Relaxed structures from a DFT study of AlMe3 adsorbed on bare Mo(110)

They can include metastable forms and reference structures, such as a clean host or a free molecule. Learned potentials proposed many of the starting structures, and made any amorphous part.

A slab (AlC3H9Mo64), relaxed in r2SCAN+rVV10 with the first 32 atoms held:
77
Lattice="10.8912 0 0 -3.6304 10.2683 0 0 0 28" pbc="T T F"
Mo 0.908 1.284 5
Mo 3.63 1.284 5
Mo 6.353 1.284 5
Mo 9.076 1.284 5
Mo 0 3.851 5
Mo 2.723 3.851 5
Mo 5.446 3.851 5
Mo 8.168 3.851 5
Mo -0.908 6.418 5
Mo 1.815 6.418 5
Mo 4.538 6.418 5
Mo 7.261 6.418 5
Mo -1.815 8.985 5
Mo 0.908 8.985 5
Mo 3.63 8.985 5
Mo 6.353 8.985 5
Mo 0 0 7.223
Mo 2.723 0 7.223
Mo 5.446 0 7.223
Mo 8.168 0 7.223
Mo -0.908 2.567 7.223
Mo 1.815 2.567 7.223
Mo 4.538 2.567 7.223
Mo 7.261 2.567 7.223
Mo -1.815 5.134 7.223
Mo 0.908 5.134 7.223
Mo 3.63 5.134 7.223
Mo 6.353 5.134 7.223
Mo -2.723 7.701 7.223
Mo 0 7.701 7.223
Mo 2.723 7.701 7.223
Mo 5.446 7.701 7.223
Mo 0.902 1.283 9.448
Mo 6.344 1.29 9.447
Mo 9.071 1.285 9.447
Mo 8.17 3.849 9.447
Mo -0.908 6.418 9.448
Mo 4.537 6.423 9.448
Mo 0.91 8.983 9.447
Mo 3.628 8.989 9.447
Mo 3.618 1.29 9.46
Mo 0.01 3.847 9.459
Mo 2.738 3.84 9.471
Mo 5.435 3.86 9.46
Mo 1.822 6.409 9.459
Mo 7.264 6.412 9.457
Mo -1.809 8.983 9.457
Mo 6.355 8.983 9.463
Mo 8.169 -0.001 11.585
Mo 7.286 2.564 11.578
Mo 9.948 2.568 11.572
Mo -1.811 5.141 11.595
Mo 0.887 5.149 11.564
Mo 6.381 5.148 11.565
Mo -2.713 7.694 11.597
Mo -0.006 7.695 11.595
Mo 2.71 7.735 11.572
Mo 5.455 7.716 11.572
Mo -0.912 10.238 11.565
Mo 1.827 10.245 11.578
Mo 7.25 10.255 11.572
Mo 1.771 2.532 11.67
Mo 4.588 2.531 11.667
Mo 3.648 5.188 11.67
H 0.829 2.078 13.677
Al 3.234 3.49 13.726
H 3.76 6.229 13.676
C 4.902 2.308 14.144
H 4.891 1.218 14.198
H 5.929 2.674 14.195
C 1.586 2.553 14.344
C 3.572 5.355 14.343
H 1.006 3.279 14.922
H 2.699 5.658 14.929
H 1.896 1.727 14.993
H 4.46 5.339 14.984
H 4.493 2.603 15.136

A slab (AlC3H9Mo64), relaxed in r2SCAN+rVV10 with the first 32 atoms held:
77
Lattice="10.8912 0 0 -3.6304 10.2683 0 0 0 28" pbc="T T F"
Mo 0.908 1.284 5
Mo 3.63 1.284 5
Mo 6.353 1.284 5
Mo 9.076 1.284 5
Mo 0 3.851 5
Mo 2.723 3.851 5
Mo 5.446 3.851 5
Mo 8.168 3.851 5
Mo -0.908 6.418 5
Mo 1.815 6.418 5
Mo 4.538 6.418 5
Mo 7.261 6.418 5
Mo -1.815 8.985 5
Mo 0.908 8.985 5
Mo 3.63 8.985 5
Mo 6.353 8.985 5
Mo 0 0 7.223
Mo 2.723 0 7.223
Mo 5.446 0 7.223
Mo 8.168 0 7.223
Mo -0.908 2.567 7.223
Mo 1.815 2.567 7.223
Mo 4.538 2.567 7.223
Mo 7.261 2.567 7.223
Mo -1.815 5.134 7.223
Mo 0.908 5.134 7.223
Mo 3.63 5.134 7.223
Mo 6.353 5.134 7.223
Mo -2.723 7.701 7.223
Mo 0 7.701 7.223
Mo 2.723 7.701 7.223
Mo 5.446 7.701 7.223
Mo 0.905 1.283 9.448
Mo 6.354 1.283 9.444
Mo 8.17 3.85 9.446
Mo -0.91 6.419 9.444
Mo 4.538 6.42 9.448
Mo 0.909 8.983 9.446
Mo 3.618 1.294 9.469
Mo 9.072 1.284 9.45
Mo 0.007 3.836 9.451
Mo 2.715 3.856 9.456
Mo 5.431 3.859 9.469
Mo 1.831 6.415 9.451
Mo 7.267 6.415 9.458
Mo -1.811 8.979 9.458
Mo 3.629 8.988 9.45
Mo 6.354 8.984 9.46
Mo 8.155 0.009 11.589
Mo 4.56 2.552 11.552
Mo 7.273 2.558 11.585
Mo 9.98 2.569 11.581
Mo -1.807 5.134 11.585
Mo 0.909 5.133 11.566
Mo 6.384 5.13 11.568
Mo -2.721 7.7 11.589
Mo 0.003 7.694 11.585
Mo 2.719 7.704 11.582
Mo 5.452 7.713 11.568
Mo -0.894 10.24 11.567
Mo 1.828 10.26 11.585
Mo 7.252 10.258 11.568
Mo 1.789 2.567 11.736
Mo 3.621 5.16 11.735
H 1.987 1.317 13.561
H 4.867 5.401 13.56
Al 2.118 4.281 13.91
C 2.093 2.24 14.179
C 4.037 4.979 14.176
H 3.037 2.093 14.713
H 4.499 4.136 14.7
H 1.26 2.153 14.884
H 3.84 5.786 14.889
H -0.05 4.727 15.247
H 0.966 6.171 15.248
C 0.982 5.08 15.31
H 1.366 4.809 16.301

A slab (AlC3H9Mo64), relaxed in r2SCAN+rVV10 with the first 32 atoms held:
77
Lattice="10.8912 0 0 -3.6304 10.2683 0 0 0 28" pbc="T T F"
Mo 0.908 1.284 5
Mo 3.63 1.284 5
Mo 6.353 1.284 5
Mo 9.076 1.284 5
Mo 0 3.851 5
Mo 2.723 3.851 5
Mo 5.446 3.851 5
Mo 8.168 3.851 5
Mo -0.908 6.418 5
Mo 1.815 6.418 5
Mo 4.538 6.418 5
Mo 7.261 6.418 5
Mo -1.815 8.985 5
Mo 0.908 8.985 5
Mo 3.63 8.985 5
Mo 6.353 8.985 5
Mo 0 0 7.223
Mo 2.723 0 7.223
Mo 5.446 0 7.223
Mo 8.168 0 7.223
Mo -0.908 2.567 7.223
Mo 1.815 2.567 7.223
Mo 4.538 2.567 7.223
Mo 7.261 2.567 7.223
Mo -1.815 5.134 7.223
Mo 0.908 5.134 7.223
Mo 3.63 5.134 7.223
Mo 6.353 5.134 7.223
Mo -2.723 7.701 7.223
Mo 0 7.701 7.223
Mo 2.723 7.701 7.223
Mo 5.446 7.701 7.223
Mo 0.892 1.276 9.432
Mo 6.353 1.287 9.447
Mo 8.166 3.851 9.448
Mo 4.538 6.434 9.434
Mo 0.9 8.974 9.429
Mo 3.62 1.292 9.464
Mo 9.071 1.291 9.458
Mo 0.008 3.845 9.462
Mo 2.732 3.845 9.459
Mo 5.446 3.847 9.469
Mo -0.917 6.412 9.451
Mo 1.821 6.415 9.461
Mo 7.255 6.423 9.45
Mo -1.815 8.988 9.453
Mo 3.636 8.981 9.457
Mo 6.353 8.986 9.451
Mo -0.001 0.004 11.583
Mo 2.727 0.008 11.585
Mo -0.848 2.56 11.572
Mo 1.835 2.595 11.625
Mo 3.616 5.107 11.626
Mo 6.353 5.148 11.576
Mo -1.815 5.157 11.564
Mo 0.843 5.192 11.579
Mo 0.007 7.718 11.584
Mo 2.728 7.673 11.603
Mo 5.432 7.684 11.588
Mo 8.157 7.718 11.586
Mo 1.799 10.232 11.578
Mo 4.523 10.233 11.588
Mo 4.591 2.535 11.675
Mo 7.246 2.612 11.707
C 3.255 3.466 13.335
H 8.582 3.144 13.573
H 2.288 3.07 13.738
H 3.309 4.513 13.731
Al 6.314 1.211 13.76
H 4.034 2.914 13.9
C 7.871 2.508 14.141
H 8.502 1.777 14.66
H 7.434 3.192 14.874
H 4.777 0.015 15.45
C 5.62 0.704 15.524
H 6.401 0.218 16.116
H 5.291 1.588 16.081

A slab (AlC3H9Mo64), relaxed in r2SCAN+rVV10 with the first 32 atoms held:
77
Lattice="10.8912 0 0 -3.6304 10.2683 0 0 0 28" pbc="T T F"
Mo 0.908 1.284 5
Mo 3.63 1.284 5
Mo 6.353 1.284 5
Mo 9.076 1.284 5
Mo 0 3.851 5
Mo 2.723 3.851 5
Mo 5.446 3.851 5
Mo 8.168 3.851 5
Mo -0.908 6.418 5
Mo 1.815 6.418 5
Mo 4.538 6.418 5
Mo 7.261 6.418 5
Mo -1.815 8.985 5
Mo 0.908 8.985 5
Mo 3.63 8.985 5
Mo 6.353 8.985 5
Mo 0 0 7.223
Mo 2.723 0 7.223
Mo 5.446 0 7.223
Mo 8.168 0 7.223
Mo -0.908 2.567 7.223
Mo 1.815 2.567 7.223
Mo 4.538 2.567 7.223
Mo 7.261 2.567 7.223
Mo -1.815 5.134 7.223
Mo 0.908 5.134 7.223
Mo 3.63 5.134 7.223
Mo 6.353 5.134 7.223
Mo -2.723 7.701 7.223
Mo 0 7.701 7.223
Mo 2.723 7.701 7.223
Mo 5.446 7.701 7.223
Mo 9.083 1.292 9.431
Mo 5.447 3.865 9.436
Mo 1.818 6.418 9.448
Mo -1.828 8.98 9.435
Mo 3.634 8.979 9.444
Mo 6.365 8.986 9.447
Mo 0.91 1.278 9.458
Mo 3.637 1.277 9.457
Mo 6.343 1.286 9.468
Mo 2.731 3.843 9.457
Mo 0.002 3.861 9.452
Mo 8.164 3.852 9.457
Mo -0.916 6.421 9.455
Mo 4.526 6.422 9.456
Mo 7.257 6.419 9.456
Mo 0.914 8.982 9.47
Mo 2.741 0.029 11.624
Mo 8.179 0.041 11.577
Mo 4.518 2.546 11.628
Mo 1.747 2.605 11.577
Mo 7.262 2.567 11.59
Mo 9.971 2.558 11.584
Mo 0.894 5.123 11.566
Mo 3.641 5.087 11.572
Mo 6.339 5.133 11.59
Mo 9.06 5.133 11.588
Mo -0.029 7.693 11.56
Mo 5.44 7.712 11.602
Mo 8.162 7.715 11.591
Mo -3.607 10.261 11.591
Mo 1.863 10.261 11.638
Mo 2.71 7.681 11.725
C 4.215 0.883 13.345
H 3.239 0.482 13.725
H 4.242 1.937 13.727
H 1.672 6.937 13.682
Al 3.892 8.895 13.775
H 4.986 0.363 13.943
C 2.35 7.619 14.226
H 1.694 8.287 14.794
H 2.88 6.964 14.926
H 8.897 0.132 15.358
C 4.504 9.631 15.488
H 3.668 10.068 16.042
H 4.928 8.834 16.108

A slab (AlC3H9Mo64), relaxed in rev-vdW-DF2 with the first 32 atoms held:
77
Lattice="10.9054 0 0 -3.6351 10.2817 0 0 0 28.0364" pbc="T T F"
Mo 0.909 1.286 5.007
Mo 3.635 1.286 5.007
Mo 6.361 1.286 5.007
Mo 9.088 1.286 5.007
Mo 0 3.856 5.007
Mo 2.727 3.856 5.007
Mo 5.453 3.856 5.007
Mo 8.179 3.856 5.007
Mo -0.909 6.426 5.007
Mo 1.817 6.426 5.007
Mo 4.544 6.426 5.007
Mo 7.27 6.426 5.007
Mo -1.817 8.997 5.007
Mo 0.909 8.997 5.007
Mo 3.635 8.997 5.007
Mo 6.361 8.997 5.007
Mo 0 0 7.232
Mo 2.727 0 7.232
Mo 5.453 0 7.232
Mo 8.179 0 7.232
Mo -0.909 2.57 7.232
Mo 1.817 2.57 7.232
Mo 4.544 2.57 7.232
Mo 7.27 2.57 7.232
Mo -1.817 5.141 7.232
Mo 0.909 5.141 7.232
Mo 3.635 5.141 7.232
Mo 6.361 5.141 7.232
Mo -2.727 7.711 7.232
Mo 0 7.711 7.232
Mo 2.727 7.711 7.232
Mo 5.453 7.711 7.232
Mo 0.906 1.282 9.456
Mo 3.631 1.283 9.457
Mo 6.347 1.297 9.478
Mo 9.077 1.293 9.458
Mo 5.47 3.843 9.486
Mo 0.001 3.856 9.458
Mo 2.736 3.85 9.47
Mo 8.163 3.866 9.478
Mo -0.908 6.421 9.466
Mo 1.815 6.428 9.457
Mo 4.552 6.418 9.47
Mo 7.271 6.43 9.458
Mo -1.815 8.994 9.471
Mo 0.914 8.997 9.466
Mo 3.635 8.995 9.458
Mo 6.363 9 9.456
Mo 0 0 11.595
Mo -0.879 2.573 11.577
Mo 1.787 2.57 11.58
Mo -1.798 5.16 11.59
Mo 0.904 5.15 11.606
Mo 3.61 5.158 11.568
Mo -2.716 7.724 11.586
Mo 0.012 7.703 11.612
Mo 2.715 7.712 11.606
Mo 5.442 7.74 11.58
Mo -0.918 10.268 11.586
Mo 1.806 10.257 11.59
Mo 4.551 10.253 11.577
Mo 4.508 2.536 11.695
Mo 7.308 2.544 11.698
Mo 6.382 5.186 11.695
H 8.269 1.866 13.545
H 3.464 2.137 13.631
H 6.41 6.304 13.631
Al 5.933 3.516 13.81
C 7.547 2.376 14.253
C 4.195 2.645 14.322
C 6.175 5.445 14.322
H 3.589 3.409 14.833
H 5.252 5.761 14.834
H 7.167 1.539 14.861
H 8.21 3.014 14.86
H 4.456 1.839 15.029
H 7.022 5.468 15.028

A slab (AlC3H9Mo64), relaxed in vdW-DF2 with the first 32 atoms held:
77
Lattice="11.1831 0 0 -3.7277 10.5435 0 0 0 28.7504" pbc="T T F"
Mo 0.932 1.318 5.134
Mo 3.727 1.318 5.134
Mo 6.523 1.318 5.134
Mo 9.319 1.318 5.134
Mo 0 3.954 5.134
Mo 2.796 3.954 5.134
Mo 5.592 3.954 5.134
Mo 8.387 3.954 5.134
Mo -0.932 6.59 5.134
Mo 1.864 6.59 5.134
Mo 4.66 6.59 5.134
Mo 7.456 6.59 5.134
Mo -1.864 9.226 5.134
Mo 0.932 9.226 5.134
Mo 3.727 9.226 5.134
Mo 6.523 9.226 5.134
Mo 0 0 7.417
Mo 2.796 0 7.417
Mo 5.592 0 7.417
Mo 8.387 0 7.417
Mo -0.932 2.636 7.417
Mo 1.864 2.636 7.417
Mo 4.66 2.636 7.417
Mo 7.456 2.636 7.417
Mo -1.864 5.272 7.417
Mo 0.932 5.272 7.417
Mo 3.727 5.272 7.417
Mo 6.523 5.272 7.417
Mo -2.796 7.907 7.417
Mo 0 7.907 7.417
Mo 2.796 7.907 7.417
Mo 5.592 7.907 7.417
Mo 0.931 1.315 9.702
Mo 3.725 1.319 9.705
Mo 6.511 1.33 9.725
Mo 9.311 1.324 9.703
Mo 2.804 3.949 9.714
Mo 5.607 3.943 9.737
Mo 0 3.954 9.703
Mo 8.371 3.961 9.725
Mo -0.932 6.585 9.71
Mo 1.86 6.593 9.702
Mo 4.667 6.583 9.714
Mo 7.453 6.592 9.706
Mo -1.861 9.224 9.715
Mo 0.936 9.227 9.71
Mo 3.727 9.225 9.703
Mo 6.526 9.228 9.702
Mo 0.001 -0.001 11.891
Mo -0.907 2.639 11.87
Mo 1.841 2.634 11.875
Mo -1.845 5.288 11.885
Mo 0.927 5.281 11.903
Mo 3.697 5.293 11.862
Mo -2.79 7.919 11.885
Mo 0.009 7.901 11.905
Mo 2.785 7.909 11.903
Mo 5.586 7.929 11.875
Mo -0.94 10.534 11.885
Mo 1.855 10.52 11.885
Mo 4.664 10.519 11.87
Mo 4.634 2.612 11.987
Mo 7.478 2.62 11.981
Mo 6.537 5.304 11.988
H 8.427 1.952 14.112
H 3.645 2.221 14.208
Al 6.107 3.588 14.248
H 6.572 6.365 14.205
C 7.714 2.452 14.79
C 4.359 2.753 14.857
C 6.313 5.515 14.855
H 3.775 3.538 15.346
H 5.379 5.803 15.347
H 7.307 1.642 15.404
H 8.338 3.107 15.407
H 4.651 2.003 15.602
H 7.12 5.49 15.597

A slab (AlC3H9Mo64), relaxed in rev-vdW-DF2 with the first 32 atoms held:
77
Lattice="10.9054 0 0 -3.6351 10.2817 0 0 0 28.0364" pbc="T T F"
Mo 0.909 1.286 5.007
Mo 3.635 1.286 5.007
Mo 6.361 1.286 5.007
Mo 9.088 1.286 5.007
Mo 0 3.856 5.007
Mo 2.727 3.856 5.007
Mo 5.453 3.856 5.007
Mo 8.179 3.856 5.007
Mo -0.909 6.426 5.007
Mo 1.817 6.426 5.007
Mo 4.544 6.426 5.007
Mo 7.27 6.426 5.007
Mo -1.817 8.997 5.007
Mo 0.909 8.997 5.007
Mo 3.635 8.997 5.007
Mo 6.361 8.997 5.007
Mo 0 0 7.232
Mo 2.727 0 7.232
Mo 5.453 0 7.232
Mo 8.179 0 7.232
Mo -0.909 2.57 7.232
Mo 1.817 2.57 7.232
Mo 4.544 2.57 7.232
Mo 7.27 2.57 7.232
Mo -1.817 5.141 7.232
Mo 0.909 5.141 7.232
Mo 3.635 5.141 7.232
Mo 6.361 5.141 7.232
Mo -2.727 7.711 7.232
Mo 0 7.711 7.232
Mo 2.727 7.711 7.232
Mo 5.453 7.711 7.232
Mo 9.095 1.295 9.438
Mo 5.454 3.87 9.447
Mo -1.83 8.992 9.446
Mo 0.91 1.279 9.468
Mo 3.642 1.278 9.467
Mo 6.349 1.289 9.479
Mo 2.734 3.847 9.467
Mo 0.002 3.867 9.462
Mo 8.174 3.856 9.468
Mo -0.918 6.428 9.466
Mo 1.82 6.427 9.461
Mo 4.532 6.431 9.467
Mo 7.266 6.427 9.467
Mo 0.916 8.994 9.482
Mo 3.637 8.99 9.454
Mo 6.374 8.997 9.457
Mo 2.743 0.033 11.636
Mo 8.192 0.042 11.588
Mo 4.52 2.547 11.643
Mo 1.75 2.61 11.587
Mo 7.269 2.573 11.601
Mo 9.985 2.562 11.598
Mo 0.894 5.131 11.585
Mo 3.643 5.095 11.585
Mo 6.347 5.139 11.604
Mo 9.073 5.14 11.601
Mo -0.033 7.701 11.57
Mo 5.45 7.72 11.612
Mo 8.172 7.725 11.606
Mo -3.612 10.276 11.604
Mo 2.717 7.691 11.744
Mo 1.872 10.265 11.652
C 4.229 0.874 13.356
H 3.247 0.466 13.739
H 4.258 1.934 13.746
H 1.679 6.935 13.713
Al 3.923 8.903 13.795
H 5.007 0.345 13.953
C 2.382 7.608 14.252
H 1.739 8.283 14.843
H 2.927 6.938 14.94
H 8.953 0.127 15.371
C 4.557 9.63 15.515
H 5.001 8.823 16.122
H 3.722 10.062 16.09

A slab (AlC3H9Mo64), relaxed in vdW-DF2 with the first 32 atoms held:
77
Lattice="11.1831 0 0 -3.7277 10.5435 0 0 0 28.7504" pbc="T T F"
Mo 0.932 1.318 5.134
Mo 3.727 1.318 5.134
Mo 6.523 1.318 5.134
Mo 9.319 1.318 5.134
Mo 0 3.954 5.134
Mo 2.796 3.954 5.134
Mo 5.592 3.954 5.134
Mo 8.387 3.954 5.134
Mo -0.932 6.59 5.134
Mo 1.864 6.59 5.134
Mo 4.66 6.59 5.134
Mo 7.456 6.59 5.134
Mo -1.864 9.226 5.134
Mo 0.932 9.226 5.134
Mo 3.727 9.226 5.134
Mo 6.523 9.226 5.134
Mo 0 0 7.417
Mo 2.796 0 7.417
Mo 5.592 0 7.417
Mo 8.387 0 7.417
Mo -0.932 2.636 7.417
Mo 1.864 2.636 7.417
Mo 4.66 2.636 7.417
Mo 7.456 2.636 7.417
Mo -1.864 5.272 7.417
Mo 0.932 5.272 7.417
Mo 3.727 5.272 7.417
Mo 6.523 5.272 7.417
Mo -2.796 7.907 7.417
Mo 0 7.907 7.417
Mo 2.796 7.907 7.417
Mo 5.592 7.907 7.417
Mo 0.934 1.313 9.71
Mo 3.735 1.311 9.718
Mo 6.514 1.318 9.723
Mo 9.326 1.327 9.684
Mo 2.804 3.946 9.71
Mo 0.002 3.966 9.705
Mo 5.592 3.966 9.694
Mo 8.384 3.954 9.711
Mo -0.94 6.592 9.71
Mo 1.867 6.593 9.709
Mo 4.648 6.593 9.712
Mo 7.452 6.591 9.711
Mo -1.876 9.225 9.693
Mo 0.94 9.224 9.726
Mo 3.727 9.22 9.708
Mo 6.536 9.227 9.703
Mo 2.806 0.028 11.931
Mo 8.384 0.036 11.9
Mo 4.638 2.617 11.939
Mo 7.461 2.637 11.889
Mo 10.239 2.624 11.895
Mo 1.793 2.676 11.879
Mo 3.744 5.221 11.877
Mo 0.921 5.263 11.884
Mo 6.513 5.278 11.902
Mo 9.305 5.271 11.897
Mo -0.03 7.894 11.861
Mo 5.596 7.917 11.909
Mo 8.377 7.916 11.905
Mo -3.7 10.536 11.892
Mo 2.777 7.902 12.024
Mo 1.902 10.536 11.957
C 4.388 0.86 13.796
H 3.396 0.475 14.122
H 4.401 1.92 14.132
Al 4.035 9.082 14.158
H 1.897 7.115 14.251
H 5.119 0.352 14.437
C 2.56 7.797 14.793
H 1.909 8.45 15.386
H 9.204 0.229 15.539
H 3.139 7.161 15.473
C 4.763 9.982 15.777
H 5.274 9.244 16.407
H 3.952 10.418 16.37
